Relaxed crystal structures

MgFe2TiO6 (R3), relaxed in r2SCAN+U:
{"group": "R3", "cell": {"a": 5.069, "c": 13.757}, "sites": [["Fe", "3a", 0, 0, 0.147], ["Mg", "3a", 0, 0, 0.3586], ["Fe", "3a", 0, 0, 0.651], ["Ti", "3a", 0, 0, 0.8573], ["O", "9b", 0.3183, 0.009, 0.2518], ["O", "9b", 0.6996, -0.01, 0.7549]]}

Mn2PtTiO6 (R3), relaxed in r2SCAN+U:
{"group": "R3", "cell": {"a": 5.271, "c": 13.552}, "sites": [["Mn", "3a", 0, 0, 0], ["Mn", "3a", 0, 0, 0.4924], ["Ti", "3a", 0, 0, 0.2194], ["Pt", "3a", 0, 0, 0.7141], ["O", "9b", 0.0513, 0.3378, 0.2911], ["O", "9b", 0.6506, 0.9428, 0.7922]]}

TiNbO3 (R3c), relaxed in r2SCAN+U:
{"group": "R3c", "cell": {"a": 5.084, "c": 15.06}, "sites": [["Nb", "6a", 0, 0, 0], ["Ti", "6a", 0, 0, 0.1853], ["O", "18b", 0.0155, 0.3492, 0.2588]]}

MgTiMo2O6 (Imm2), relaxed in r2SCAN+U:
{"group": "Imm2", "cell": {"a": 5.673, "b": 8.146, "c": 5.051}, "sites": [["Mo", "4d", 0, 0.2622, 0], ["Ti", "2a", 0, 0, 0.5815], ["Mg", "2b", 0, 0.5, 0.4402], ["O", "2a", 0, 0, 0.2271], ["O", "2b", 0, 0.5, 0.8266], ["O", "8e", 0.2351, 0.1505, 0.7444]]}

MgTiMo2O6 (Imm2), relaxed in r2SCAN:
{"group": "Imm2", "cell": {"a": 5.735, "b": 7.836, "c": 5.02}, "sites": [["Mo", "4d", 0, 0.2574, 0], ["Ti", "2a", 0, 0, 0.5798], ["Mg", "2b", 0, 0.5, 0.4406], ["O", "2a", 0, 0, 0.2175], ["O", "2b", 0, 0.5, 0.8294], ["O", "8e", 0.2387, 0.1572, 0.7427]]}

MgTiMo2O6 (Imm2), relaxed in HSE06:
{"group": "Imm2", "cell": {"a": 5.693, "b": 7.951, "c": 5.006}, "sites": [["Mo", "4d", 0, 0.2605, 0], ["Ti", "2a", 0, 0, 0.5805], ["Mg", "2b", 0, 0.5, 0.4402], ["O", "2a", 0, 0, 0.2242], ["O", "2b", 0, 0.5, 0.8293], ["O", "8e", 0.2348, 0.1541, 0.7415]]}
